Relaxed surfaces of TaW3B4 (Cm)

Miller indices refer to the conventional cell with roughly a = 17.4 Å, b = 3.1 Å, c = 6.3 Å, beta = 100.4°. A slab's termination, or an adsorbate's site, needn't be the most stable one. Unless it was free, the lattice is the bulk crystal's, which may come from another functional.

A (100) slab (16 B, 4 Ta and 12 W atoms), relaxed in r2SCAN with the first 16 atoms held:
32
Lattice="3.1435 0 0 0 6.2881 0 0 0 30.921" pbc="T T F"
B 0 0.007 11.722
B 0 3.142 11.712
W 1.572 1.569 12.427
W 1.572 4.728 12.412
W 0 0.007 14.217
Ta 0 3.147 14.212
B 1.572 1.566 14.942
B 1.572 4.732 14.937
B 1.572 0.004 15.98
B 1.572 3.148 15.979
W 0 1.55 16.687
W 0 4.744 16.682
Ta 1.572 3.151 18.462
W 1.572 6.287 18.504
B 0 1.561 19.21
B 0 4.737 19.194
B 0 4.717 7.633
B 0 1.574 7.714
W 1.572 0 8.139
W 1.572 3.147 8.147
W 0 1.572 9.985
Ta 0 4.721 9.951
B 1.572 0.023 10.633
B 1.572 3.127 10.648
B 1.572 1.572 20.285
B 1.572 4.723 20.274
W 0 0.007 20.93
W 0 3.149 20.917
W 1.572 4.717 22.742
Ta 1.572 1.578 22.838
B 0 3.197 23.201
B 0 6.244 23.205

A (100) slab (16 B, 4 Ta and 12 W atoms), relaxed in r2SCAN with the first 16 atoms held:
32
Lattice="3.1435 0 0 0 6.2881 0 0 0 30.9272" pbc="T T F"
B 1.572 0.001 11.717
B 1.572 3.145 11.718
W 0 1.597 12.42
W 0 4.691 12.426
Ta 1.572 0.004 14.2
W 1.572 3.14 14.242
B 0 1.59 14.932
B 0 4.702 14.949
B 1.572 1.577 15.988
B 1.572 4.712 15.979
W 0 0.01 16.679
W 0 3.14 16.694
W 1.572 1.577 18.484
Ta 1.572 4.718 18.479
B 0 0.014 19.204
B 0 3.136 19.209
B 0 0.001 7.648
B 0 3.145 7.698
W 1.572 1.576 8.146
W 1.572 4.713 8.145
W 0 3.147 9.969
Ta 0 6.287 9.964
B 1.572 1.588 10.644
B 1.572 4.702 10.646
B 0 1.574 20.272
B 0 4.718 20.288
W 1.572 0.016 20.925
W 1.572 3.132 20.926
W 0 1.575 22.753
Ta 0 4.719 22.826
B 1.572 0.051 23.204
B 1.572 3.099 23.208

A (112) slab (40 B, 10 Ta and 30 W atoms), relaxed in r2SCAN with the first 32 atoms held:
80
Lattice="8.8133 0 0 -0.0007 8.892 0 0 0 24.3315" pbc="T T F"
Ta 6.753 1.109 10.234
Ta 2.361 2.223 10.235
W 6.795 5.561 10.239
W 2.365 6.666 10.239
B 7.481 3.345 10.41
B 3.069 4.453 10.413
B 7.458 7.768 10.428
B 3.06 8.883 10.427
B 3.79 3.334 11.757
B 8.195 4.449 11.752
B 3.791 7.78 11.757
B 8.203 8.889 11.761
W 0.057 2.216 11.939
W 4.481 5.575 11.918
W 0.074 6.672 11.932
W 4.467 1.094 11.95
Ta 6.193 3.332 12.385
Ta 1.801 4.445 12.387
W 6.235 7.783 12.39
W 1.804 8.889 12.39
B 6.898 1.099 12.579
B 2.5 2.213 12.578
B 6.92 5.567 12.561
B 2.509 6.675 12.564
B 3.231 1.111 13.908
B 7.643 2.219 13.912
B 3.23 5.556 13.908
B 7.635 6.672 13.904
W 8.327 0.003 14.083
W 3.906 3.317 14.102
W 8.31 4.439 14.09
W 3.92 7.797 14.069
B 0.571 0.043 7.499
B 4.982 3.32 7.522
B 0.575 4.472 7.513
B 4.975 7.738 7.492
B 7.961 5.497 7.72
B 3.565 6.681 7.724
W 5.566 1.123 7.812
B 7.967 1.097 7.788
W 1.151 2.253 7.813
B 3.544 2.297 7.758
W 5.564 5.538 7.84
W 1.169 6.659 7.836
Ta 2.924 0.012 8.068
W 7.332 3.333 8.133
W 2.915 4.474 8.133
Ta 7.319 7.756 8.069
B 8.773 2.252 9.644
B 4.361 1.077 9.654
B 4.351 5.543 9.65
B 8.751 6.692 9.652
W 5.035 3.326 9.847
W 0.633 4.485 9.843
W 0.616 0.007 9.853
W 5.029 7.746 9.854
W 5.667 1.075 14.485
W 1.244 2.239 14.489
Ta 5.643 5.541 14.509
Ta 1.239 6.702 14.501
B 1.926 0.033 14.696
B 6.331 3.294 14.692
B 1.936 4.442 14.697
B 6.347 7.789 14.702
W 3.334 1.11 16.175
W 7.753 2.25 16.183
W 3.338 5.519 16.19
W 7.732 6.677 16.186
B 7.079 0.057 16.428
B 2.707 3.301 16.525
W 5.1 3.317 16.496
W 0.684 4.441 16.499
B 2.672 7.719 16.452
Ta 0.682 0.027 16.611
B 7.115 4.475 16.561
Ta 5.084 7.763 16.612
B 5.695 1.126 16.819
B 1.298 2.278 16.836
B 5.69 5.488 16.875
B 1.278 6.648 16.851

A (31-2) slab (40 B, 10 Ta and 30 W atoms), relaxed in r2SCAN with the first 32 atoms held:
80
Lattice="8.892 0 0 4.4474 8.8138 0 0 0 24.3304" pbc="T T F"
W 2.22 2.315 10.243
W 9.987 6.715 10.23
W 6.676 2.303 10.256
W 5.576 6.718 10.265
B 4.443 1.623 10.424
B 8.895 1.634 10.427
B 3.336 6.033 10.426
B 7.782 6.035 10.426
B 3.324 0.905 11.752
B 7.793 0.895 11.778
B 4.456 5.308 11.773
B 8.886 5.309 11.757
W 1.109 0.224 11.937
W 6.673 4.61 11.949
Ta 11.116 4.605 11.947
Ta 5.56 0.184 11.953
W 4.453 2.864 12.408
W 8.889 2.876 12.394
W 7.764 7.276 12.381
W 12.245 7.279 12.416
B 2.22 2.184 12.575
B 6.673 2.195 12.578
B 5.559 6.596 12.577
B 10.005 6.594 12.577
B 1.102 1.466 13.903
B 5.57 1.456 13.929
B 6.664 5.87 13.908
B 11.125 5.869 13.924
Ta 3.337 0.745 14.104
W 7.778 0.784 14.088
W 4.45 5.171 14.1
Ta 8.893 5.166 14.098
B 4.432 4.079 7.492
B 8.949 4.104 7.497
B 7.79 8.517 7.506
B 12.161 8.473 7.474
Ta 6.7 3.479 7.73
B 9.971 5.515 7.746
Ta 5.547 7.899 7.734
B 2.278 1.109 7.787
W 2.221 3.496 7.837
W 9.984 7.883 7.836
B 6.696 1.07 7.867
B 5.507 5.477 7.922
W 4.452 1.736 8.144
W 3.291 6.138 8.143
W 8.925 1.73 8.154
W 7.792 6.138 8.158
B 1.115 0.322 9.643
B 5.523 0.336 9.633
B 6.701 4.736 9.637
B 11.115 4.731 9.645
Ta 4.48 4.045 9.833
Ta 12.217 8.445 9.83
W 7.737 8.473 9.845
W 8.913 4.043 9.852
W 2.241 3.42 14.49
W 6.697 3.439 14.484
W 5.523 7.842 14.477
W 9.995 7.83 14.492
B 8.911 2.747 14.687
B 4.476 2.762 14.688
B 7.748 7.167 14.685
B 12.214 7.154 14.686
W 5.553 1.319 16.195
W 11.154 5.716 16.204
Ta 1.091 1.312 16.268
Ta 6.674 5.726 16.263
B 3.327 1.961 16.534
W 8.908 3.948 16.523
W 4.449 3.982 16.499
B 8.967 6.354 16.537
W 7.789 8.372 16.525
W 12.208 8.371 16.492
B 7.718 1.951 16.624
B 4.453 6.369 16.638
B 2.266 3.409 16.823
B 6.687 3.357 16.837
B 5.513 7.78 16.846
B 9.99 7.792 16.81

A (11-2) slab (40 B, 10 Ta and 30 W atoms), relaxed in r2SCAN with the first 32 atoms held:
80
Lattice="8.8133 0 0 2.2417 8.6047 0 0 0 24.9274" pbc="T T F"
B 8.58 1.196 10.804
W 6.149 1.825 10.808
Ta 8.435 3.542 10.794
B 6.033 4.17 10.792
B 9.723 5.516 10.781
W 7.284 6.16 10.774
W 9.598 7.839 10.788
B 7.155 8.472 10.791
W 3.487 1.385 11.906
B 1.072 2.014 11.906
B 4.743 3.348 11.912
W 2.3 3.988 11.909
Ta 4.604 5.691 11.903
B 2.185 6.325 11.899
B 5.872 7.665 11.896
W 3.437 8.296 11.899
W 7.917 1.385 13.011
B 5.474 2.018 13.014
B 9.141 3.347 13.027
W 6.709 3.976 13.031
Ta 8.996 5.692 13.017
B 6.593 6.321 13.015
B 10.284 7.667 13.004
W 7.844 8.31 12.997
B 4.191 1.211 14.119
W 1.756 1.842 14.122
W 4.048 3.536 14.129
B 1.633 4.165 14.129
B 5.303 5.499 14.135
W 2.86 6.139 14.132
Ta 5.165 7.842 14.126
B 2.746 8.476 14.122
Ta 3.451 1.375 7.53
B 1.165 2.034 7.459
B 4.651 3.398 7.461
B 2.278 6.319 7.47
B 5.797 7.625 7.47
W 2.341 4.003 7.631
W 4.576 5.711 7.652
W 3.459 8.27 7.669
B 10.053 7.653 7.987
B 6.781 6.296 8.083
B 9.026 3.376 8.187
B 5.548 2.043 8.275
Ta 7.89 1.347 8.553
W 6.697 4.043 8.616
W 9.05 5.687 8.611
W 7.808 8.276 8.627
B 4.179 1.196 9.701
W 1.766 1.843 9.735
Ta 4.016 3.526 9.717
B 1.644 4.178 9.721
B 5.315 5.525 9.715
W 2.91 6.162 9.726
W 5.141 7.841 9.721
B 2.751 8.482 9.741
B 8.607 1.229 15.218
W 6.193 1.862 15.182
W 8.436 3.52 15.19
B 6.034 4.165 15.183
B 9.696 5.493 15.199
W 7.297 6.142 15.186
Ta 9.548 7.842 15.213
B 7.179 8.49 15.179
W 2.292 4.031 16.296
W 4.624 5.645 16.316
W 3.391 8.291 16.3
Ta 3.498 1.371 16.363
B 1.146 2.038 16.658
B 2.356 6.306 16.82
B 5.671 7.634 16.823
B 4.554 3.393 16.886
W 6.734 3.991 17.249
W 8.975 5.69 17.264
W 7.857 8.271 17.279
Ta 7.853 1.384 17.386
B 9.063 3.394 17.43
B 6.687 6.31 17.436
B 5.555 2.037 17.468
B 10.178 7.617 17.49

A (100) slab (8 B, 2 Ta and 6 W atoms), relaxed in RPBE with the first 8 atoms held:
16
Lattice="3.17 0 0 0 6.3411 0 0 0 22.4641" pbc="T T F"
B 0 4.756 6.373
B 0 1.587 6.453
W 1.585 0.003 6.889
W 1.585 3.17 6.9
Ta 0 4.761 8.708
W 0 1.583 8.752
B 1.585 0.02 9.447
B 1.585 3.158 9.465
B 0 0.004 10.541
B 0 3.169 10.552
W 1.585 1.59 11.204
W 1.585 4.757 11.183
W 0 0.001 13.024
Ta 0 3.174 13.117
B 1.585 1.539 13.501
B 1.585 4.809 13.491

A (100) slab (8 B, 2 Ta and 6 W atoms), relaxed in RPBE with the first 8 atoms held:
16
Lattice="3.17 0 0 0 6.3411 0 0 0 22.4641" pbc="T T F"
B 1.585 1.54 6.447
B 1.585 4.808 6.453
Ta 0 3.174 6.843
W 0 0.001 6.925
W 1.585 1.582 8.741
W 1.585 4.768 8.756
B 0 0.007 9.453
B 0 3.168 9.462
B 1.585 0.026 10.543
B 1.585 3.154 10.532
W 0 1.584 11.206
Ta 0 4.763 11.237
W 1.585 0.003 13.068
W 1.585 3.173 13.057
B 0 1.588 13.504
B 0 4.757 13.576

A (100) slab with N added as an adsorbate (16 B, 1 N, 4 Ta and 12 W atoms), relaxed in RPBE with the first 16 atoms held:
33
Lattice="6.34 0 0 0 6.3411 0 0 0 22.4641" pbc="T T F"
B 1.585 1.54 6.447
B 4.755 1.54 6.447
B 1.585 4.808 6.453
B 4.755 4.808 6.453
Ta 0 3.174 6.843
Ta 3.17 3.174 6.843
W 0 0.001 6.925
W 3.17 0.001 6.925
W 1.585 1.582 8.741
W 4.755 1.582 8.741
W 1.585 4.768 8.756
W 4.755 4.768 8.756
B 0 0.007 9.453
B 3.17 0.007 9.453
B 0 3.168 9.462
B 3.17 3.168 9.462
B 1.585 0.034 10.548
B 4.755 0.013 10.546
B 1.585 3.144 10.532
B 4.755 3.165 10.528
W 3.201 1.585 11.191
W 6.31 1.585 11.191
Ta 3.174 4.761 11.27
Ta 6.336 4.761 11.27
W 1.585 0.096 13.014
W 1.585 3.081 13.004
W 4.755 3.187 13.087
W 4.755 6.332 13.095
B 3.203 1.589 13.495
B 6.308 1.589 13.495
B 0.161 4.758 13.761
B 3.01 4.758 13.761
N 1.585 4.757 14.381

A (100) slab with N added as an adsorbate (16 B, 1 N, 4 Ta and 12 W atoms), relaxed in RPBE with the first 16 atoms held:
33
Lattice="6.34 0 0 0 6.3411 0 0 0 22.4641" pbc="T T F"
B 0 4.756 6.373
B 3.17 4.756 6.373
B 0 1.587 6.453
B 3.17 1.587 6.453
W 1.585 0.003 6.889
W 4.755 0.003 6.889
W 1.585 3.17 6.9
W 4.755 3.17 6.9
Ta 0 4.761 8.708
Ta 3.17 4.761 8.708
W 0 1.583 8.752
W 3.17 1.583 8.752
B 1.585 0.02 9.447
B 4.755 0.02 9.447
B 1.585 3.158 9.465
B 4.755 3.158 9.465
B 3.179 0.004 10.538
B 6.331 0.004 10.538
B 0.019 3.167 10.54
B 3.151 3.167 10.54
W 1.585 1.584 11.239
W 4.755 1.608 11.187
W 4.755 4.739 11.167
W 1.585 4.763 11.21
W 3.268 6.34 13.003
W 6.242 6.34 13.003
Ta 0.018 3.171 13.126
Ta 3.152 3.171 13.126
B 4.755 1.569 13.492
B 4.755 4.772 13.485
B 1.585 1.408 13.701
B 1.585 4.931 13.692
N 1.585 6.339 14.327

A (100) slab with N added as an adsorbate (16 B, 1 N, 4 Ta and 12 W atoms), relaxed in RPBE with the first 16 atoms held:
33
Lattice="6.34 0 0 0 6.3411 0 0 0 22.4641" pbc="T T F"
B 0 4.756 6.373
B 3.17 4.756 6.373
B 0 1.587 6.453
B 3.17 1.587 6.453
W 1.585 0.003 6.889
W 4.755 0.003 6.889
W 1.585 3.17 6.9
W 4.755 3.17 6.9
Ta 0 4.761 8.708
Ta 3.17 4.761 8.708
W 0 1.583 8.752
W 3.17 1.583 8.752
B 1.585 0.02 9.447
B 4.755 0.02 9.447
B 1.585 3.158 9.465
B 4.755 3.158 9.465
B 3.17 0.016 10.547
B 0 3.178 10.54
B 3.17 3.157 10.543
B 0 6.336 10.534
W 1.57 1.596 11.241
W 4.769 1.595 11.241
W 1.601 4.755 11.171
W 4.739 4.756 11.171
W 0 6.262 12.998
W 3.17 0.023 13.055
Ta 3.17 3.163 13.129
Ta 0 3.271 13.09
B 1.62 4.819 13.482
B 4.72 4.819 13.482
B 1.447 1.545 13.69
B 4.893 1.545 13.691
N 0 1.503 14.343

A (112) slab (32 B, 8 Ta and 24 W atoms), relaxed in RPBE with the first 32 atoms held:
64
Lattice="8.8949 0 0 -0.0007 8.9669 0 0 0 22.2421" pbc="T T F"
B 1.887 0.052 6.212
B 6.319 3.299 6.186
B 1.863 4.458 6.204
B 6.326 7.867 6.225
B 3.31 1.084 6.516
B 7.754 2.273 6.509
Ta 5.715 5.591 6.465
Ta 1.27 6.746 6.465
W 5.725 1.108 6.558
W 1.271 2.233 6.56
B 3.277 5.536 6.599
B 7.728 6.791 6.6
W 8.406 0.03 6.884
W 3.947 3.323 6.88
W 8.379 4.493 6.887
W 3.946 7.843 6.893
B 6.966 1.108 8.369
B 2.527 2.232 8.37
B 6.988 5.614 8.387
B 2.535 6.732 8.385
Ta 6.253 3.36 8.565
Ta 1.821 4.483 8.563
W 6.296 7.849 8.56
W 1.824 8.964 8.56
W 4.509 1.101 9.003
W 0.058 2.234 9.016
W 4.523 5.623 9.038
W 0.076 6.729 9.022
B 3.828 3.362 9.199
B 8.273 4.486 9.203
B 3.826 7.845 9.199
B 8.279 8.963 9.195
B 7.517 3.367 10.612
B 3.062 4.507 10.611
B 7.508 7.821 10.587
B 3.07 8.963 10.587
Ta 6.803 1.093 10.766
Ta 2.364 2.253 10.766
W 6.821 5.593 10.75
W 2.36 6.752 10.753
W 0.615 0.015 11.107
W 5.073 3.343 11.118
W 0.63 4.53 11.12
W 5.066 7.801 11.11
B 4.399 1.078 11.312
B 8.848 2.277 11.323
B 4.378 5.585 11.316
B 8.825 6.754 11.307
Ta 2.931 0.016 12.942
W 7.378 3.357 12.878
W 2.921 4.512 12.879
Ta 7.37 7.819 12.942
W 5.584 1.127 13.184
W 1.128 2.274 13.189
W 5.584 5.582 13.159
W 1.145 6.719 13.159
B 8.009 1.101 13.259
B 3.546 2.321 13.282
B 8.004 5.539 13.309
B 3.568 6.739 13.3
B 0.554 0.039 13.501
B 5.004 3.353 13.476
B 0.557 4.511 13.483
B 4.999 7.801 13.506

A (112) slab with N added as an adsorbate (32 B, 1 N, 8 Ta and 24 W atoms), relaxed in RPBE with the first 32 atoms held:
65
Lattice="8.8949 0 0 -0.0007 8.9669 0 0 0 22.2421" pbc="T T F"
B 0.582 0.032 6.213
B 5.028 3.356 6.221
B 0.58 4.504 6.223
B 5.025 7.809 6.213
B 8.035 5.542 6.43
W 5.618 1.133 6.541
B 8.045 1.102 6.529
W 1.163 2.269 6.538
B 3.58 2.316 6.476
B 3.601 6.737 6.462
W 5.616 5.588 6.557
W 1.176 6.708 6.555
Ta 2.946 0.014 6.805
Ta 7.386 7.817 6.805
W 7.387 3.361 6.863
W 2.93 4.508 6.863
B 4.392 1.121 8.374
B 8.838 2.245 8.369
B 4.391 5.604 8.373
B 8.844 6.722 8.378
W 5.088 3.382 8.535
W 0.64 4.488 8.55
W 5.073 7.827 8.57
W 0.622 8.96 8.557
Ta 6.818 1.118 9.007
Ta 2.386 2.241 9.009
W 6.861 5.607 9.013
W 2.389 6.722 9.013
B 7.553 3.373 9.186
B 3.1 4.49 9.188
B 7.53 7.834 9.203
B 3.091 8.957 9.202
B 3.841 3.36 10.6
B 8.288 4.499 10.585
B 3.86 7.833 10.565
B 8.296 8.959 10.577
W 4.54 1.094 10.71
W 0.084 2.242 10.738
W 4.569 5.605 10.718
W 0.101 6.739 10.747
Ta 6.26 3.341 11.134
Ta 1.821 4.518 11.147
W 6.294 7.81 11.111
W 1.851 8.966 11.112
B 6.966 1.075 11.327
B 2.508 2.235 11.313
B 2.524 6.75 11.321
B 6.968 5.612 11.371
W 3.967 7.91 12.846
W 8.413 8.958 12.84
W 3.934 3.255 12.881
W 8.36 4.454 12.863
W 1.264 2.172 13.148
B 7.728 6.729 13.057
B 3.298 1.071 13.24
W 5.739 1.084 13.16
B 7.755 2.242 13.21
Ta 5.605 5.583 13.324
Ta 1.422 6.674 13.3
B 1.856 0.047 13.459
B 6.349 3.292 13.523
B 6.407 7.867 13.454
B 1.743 4.305 13.571
B 3.24 5.106 13.864
N 3.591 6.429 14.161

A (112) slab with N added as an adsorbate (32 B, 1 N, 8 Ta and 24 W atoms), relaxed in RPBE with the first 32 atoms held:
65
Lattice="8.8949 0 0 -0.0007 8.9669 0 0 0 22.2421" pbc="T T F"
B 0.582 0.032 6.213
B 5.028 3.356 6.221
B 0.58 4.504 6.223
B 5.025 7.809 6.213
B 8.035 5.542 6.43
W 5.618 1.133 6.541
B 8.045 1.102 6.529
W 1.163 2.269 6.538
B 3.58 2.316 6.476
B 3.601 6.737 6.462
W 5.616 5.588 6.557
W 1.176 6.708 6.555
Ta 2.946 0.014 6.805
Ta 7.386 7.817 6.805
W 7.387 3.361 6.863
W 2.93 4.508 6.863
B 4.392 1.121 8.374
B 8.838 2.245 8.369
B 4.391 5.604 8.373
B 8.844 6.722 8.378
W 5.088 3.382 8.535
W 0.64 4.488 8.55
W 5.073 7.827 8.57
W 0.622 8.96 8.557
Ta 6.818 1.118 9.007
Ta 2.386 2.241 9.009
W 6.861 5.607 9.013
W 2.389 6.722 9.013
B 7.553 3.373 9.186
B 3.1 4.49 9.188
B 7.53 7.834 9.203
B 3.091 8.957 9.202
B 8.304 0.004 10.56
B 3.847 3.348 10.57
B 8.286 4.505 10.572
B 3.853 7.832 10.583
W 4.541 1.086 10.742
W 0.091 2.268 10.736
W 4.549 5.601 10.711
W 0.101 6.731 10.735
W 1.831 0.017 11.1
Ta 1.831 4.519 11.117
W 6.301 7.814 11.115
Ta 6.269 3.349 11.165
B 2.516 2.244 11.313
B 2.516 6.761 11.323
B 6.986 1.101 11.352
B 6.987 5.604 11.4
W 3.915 3.286 12.834
W 8.445 8.954 12.813
W 8.408 4.462 12.916
B 7.724 6.798 12.947
W 3.928 7.846 12.856
B 7.771 2.166 12.955
B 3.302 5.515 13.147
W 5.718 1.075 13.172
W 1.307 2.223 13.159
B 3.332 1.063 13.306
Ta 5.738 5.562 13.346
Ta 1.293 6.734 13.265
B 1.893 0.039 13.504
B 1.874 4.453 13.504
B 6.333 7.861 13.461
B 6.34 3.174 13.729
N 6.933 4.314 14.419

A (112) slab (32 B, 8 Ta and 24 W atoms), relaxed in RPBE with the first 32 atoms held:
64
Lattice="8.8949 0 0 -0.0007 8.9669 0 0 0 22.2421" pbc="T T F"
B 0.582 0.032 6.213
B 5.028 3.356 6.221
B 0.58 4.504 6.223
B 5.025 7.809 6.213
B 8.035 5.542 6.43
W 5.618 1.133 6.541
B 8.045 1.102 6.529
W 1.163 2.269 6.538
B 3.58 2.316 6.476
B 3.601 6.737 6.462
W 5.616 5.588 6.557
W 1.176 6.708 6.555
Ta 2.946 0.014 6.805
Ta 7.386 7.817 6.805
W 7.387 3.361 6.863
W 2.93 4.508 6.863
B 4.392 1.121 8.374
B 8.838 2.245 8.369
B 4.391 5.604 8.373
B 8.844 6.722 8.378
W 5.088 3.382 8.535
W 0.64 4.488 8.55
W 5.073 7.827 8.57
W 0.622 8.96 8.557
Ta 6.818 1.118 9.007
Ta 2.386 2.241 9.009
W 6.861 5.607 9.013
W 2.389 6.722 9.013
B 7.553 3.373 9.186
B 3.1 4.49 9.188
B 7.53 7.834 9.203
B 3.091 8.957 9.202
B 8.307 0.003 10.584
B 3.849 3.349 10.581
B 8.295 4.504 10.577
B 3.852 7.83 10.579
W 4.538 1.087 10.744
W 0.089 2.254 10.741
W 4.55 5.595 10.733
W 0.104 6.747 10.736
W 1.841 0.024 11.108
Ta 6.272 3.336 11.128
Ta 1.826 4.515 11.127
W 6.295 7.807 11.107
B 6.962 1.072 11.323
B 2.527 2.246 11.326
B 6.974 5.604 11.329
B 2.516 6.763 11.325
W 8.409 0.026 12.854
W 3.955 3.32 12.862
W 8.39 4.495 12.861
W 3.954 7.839 12.851
B 3.34 1.078 13.233
W 5.751 1.1 13.163
W 1.299 2.236 13.161
B 7.782 2.275 13.237
B 3.302 5.528 13.173
B 7.751 6.792 13.172
Ta 5.736 5.584 13.264
Ta 1.291 6.752 13.261
B 1.905 0.055 13.494
B 6.338 3.291 13.528
B 1.879 4.459 13.512
B 6.339 7.861 13.484

A (31-2) slab (32 B, 8 Ta and 24 W atoms), relaxed in RPBE with the first 32 atoms held:
64
Lattice="8.9669 0 0 4.4849 8.8954 0 0 0 22.2419" pbc="T T F"
B 1.133 0.336 9.646
B 5.594 0.347 9.619
B 6.735 4.791 9.641
B 11.202 4.792 9.624
Ta 4.484 4.081 9.816
W 8.97 4.085 9.818
Ta 12.333 8.514 9.822
W 7.844 8.555 9.806
W 2.238 2.334 10.267
W 6.732 2.321 10.281
W 5.624 6.778 10.292
W 10.07 6.774 10.253
B 4.481 1.636 10.449
B 8.97 1.646 10.453
B 3.364 6.088 10.452
B 7.847 6.086 10.452
B 3.353 0.913 11.789
B 7.859 0.901 11.815
B 4.494 5.356 11.81
B 8.961 5.357 11.793
W 1.118 0.225 11.975
Ta 5.607 0.184 11.992
Ta 11.21 4.646 11.986
W 6.729 4.651 11.987
W 8.964 2.899 12.436
W 7.828 7.339 12.423
W 4.491 2.886 12.451
W 12.35 7.343 12.461
B 2.239 2.201 12.619
B 6.729 2.211 12.623
B 5.606 6.652 12.622
B 10.09 6.653 12.621
B 12.272 8.563 7.449
B 4.462 4.125 7.46
B 9.02 4.15 7.463
B 7.862 8.608 7.466
B 2.303 1.133 7.75
Ta 6.75 3.524 7.723
B 10.05 5.573 7.74
Ta 5.598 7.985 7.723
B 6.758 1.087 7.832
W 2.238 3.541 7.811
W 10.074 7.971 7.813
B 5.545 5.54 7.872
W 4.49 1.763 8.13
W 9.004 1.756 8.144
W 3.321 6.209 8.129
W 7.85 6.205 8.149
W 7.843 0.758 14.123
W 4.523 5.193 14.136
Ta 3.34 0.75 14.197
Ta 8.974 5.203 14.186
W 6.723 3.448 14.439
W 5.594 7.879 14.434
B 5.595 1.411 14.475
W 2.257 3.413 14.458
B 11.288 5.85 14.473
W 10.099 7.88 14.46
B 1.057 1.402 14.565
B 6.736 5.859 14.567
B 8.98 2.821 14.784
B 4.52 2.871 14.775
B 7.81 7.284 14.788
B 12.324 7.298 14.769

A (31-2) slab (32 B, 8 Ta and 24 W atoms), relaxed in RPBE with the first 32 atoms held:
64
Lattice="8.9669 0 0 4.4849 8.8954 0 0 0 22.2419" pbc="T T F"
B 4.462 4.125 6.21
B 9.02 4.15 6.213
B 7.862 8.608 6.216
B 12.272 8.563 6.199
B 2.303 1.133 6.5
Ta 6.75 3.524 6.473
B 10.05 5.573 6.49
Ta 5.598 7.985 6.473
B 6.758 1.087 6.582
W 2.238 3.541 6.561
B 5.545 5.54 6.622
W 10.074 7.971 6.563
W 4.49 1.763 6.88
W 9.004 1.756 6.894
W 3.321 6.209 6.879
W 7.85 6.205 6.899
B 1.133 0.336 8.396
B 5.594 0.347 8.369
B 6.735 4.791 8.391
B 11.202 4.792 8.374
Ta 4.484 4.081 8.566
W 8.97 4.085 8.568
Ta 12.333 8.514 8.572
W 7.844 8.555 8.556
W 2.238 2.334 9.017
W 6.732 2.321 9.031
W 5.624 6.778 9.042
W 10.07 6.774 9.003
B 4.481 1.636 9.199
B 8.97 1.646 9.203
B 3.364 6.088 9.202
B 7.847 6.086 9.202
B 3.336 0.882 10.593
B 7.85 0.87 10.613
B 4.512 5.321 10.613
B 8.961 5.335 10.591
W 1.101 0.192 10.756
Ta 5.581 0.168 10.767
W 6.756 4.615 10.766
Ta 11.221 4.628 10.765
W 4.509 2.874 11.124
W 9.004 2.891 11.112
W 7.805 7.337 11.107
W 12.307 7.322 11.125
B 2.267 2.199 11.321
B 6.764 2.213 11.314
B 5.588 6.641 11.317
B 10.045 6.66 11.321
W 7.837 0.745 12.872
W 4.525 5.183 12.884
Ta 8.975 5.189 12.942
Ta 3.34 0.737 12.953
W 2.262 3.384 13.19
W 6.73 3.413 13.167
B 11.291 5.818 13.249
W 5.587 7.846 13.158
W 10.093 7.849 13.193
B 1.053 1.37 13.316
B 5.591 1.378 13.257
B 6.737 5.826 13.33
B 4.525 2.846 13.493
B 8.985 2.796 13.502
B 7.801 7.26 13.512
B 12.321 7.274 13.479

A (31-2) slab (32 B, 8 Ta and 24 W atoms), relaxed in RPBE with the first 32 atoms held:
64
Lattice="8.9669 0 0 4.4849 8.8954 0 0 0 22.2419" pbc="T T F"
B 8.98 2.821 6.208
B 4.52 2.871 6.217
B 7.81 7.284 6.204
B 12.324 7.298 6.223
B 1.057 1.402 6.427
B 6.736 5.859 6.425
B 5.595 1.411 6.517
W 2.257 3.413 6.534
B 11.288 5.85 6.519
W 10.099 7.88 6.532
W 6.723 3.448 6.553
W 5.594 7.879 6.558
Ta 3.34 0.75 6.795
Ta 8.974 5.203 6.806
W 7.843 0.758 6.869
W 4.523 5.193 6.856
B 2.239 2.201 8.373
B 6.729 2.211 8.369
B 5.606 6.652 8.37
B 10.09 6.653 8.371
W 4.491 2.886 8.541
W 12.35 7.343 8.531
W 8.964 2.899 8.556
W 7.828 7.339 8.569
W 1.118 0.225 9.017
Ta 5.607 0.184 9
Ta 11.21 4.646 9.006
W 6.729 4.651 9.005
B 3.353 0.913 9.203
B 7.859 0.901 9.177
B 4.494 5.356 9.182
B 8.961 5.357 9.199
B 4.49 1.658 10.584
B 8.988 1.674 10.579
B 3.353 6.104 10.578
B 7.836 6.113 10.578
W 2.259 2.356 10.744
W 6.751 2.352 10.724
W 5.598 6.805 10.727
W 10.061 6.8 10.744
Ta 4.524 4.088 11.125
W 8.993 4.093 11.103
Ta 12.314 8.533 11.126
W 7.803 8.556 11.108
B 1.12 0.328 11.319
B 5.56 0.334 11.326
B 6.766 4.781 11.326
B 11.216 4.779 11.32
W 7.853 6.211 12.844
W 4.495 1.763 12.859
W 9.003 1.763 12.854
W 3.319 6.213 12.86
B 5.542 5.558 13.138
B 6.764 1.107 13.198
B 2.305 1.154 13.242
W 2.244 3.563 13.16
W 10.069 7.992 13.16
Ta 6.757 3.537 13.255
B 10.05 5.593 13.259
Ta 5.594 8.002 13.253
B 4.465 4.14 13.503
B 9.024 4.165 13.497
B 7.86 8.62 13.488
B 12.27 8.576 13.521
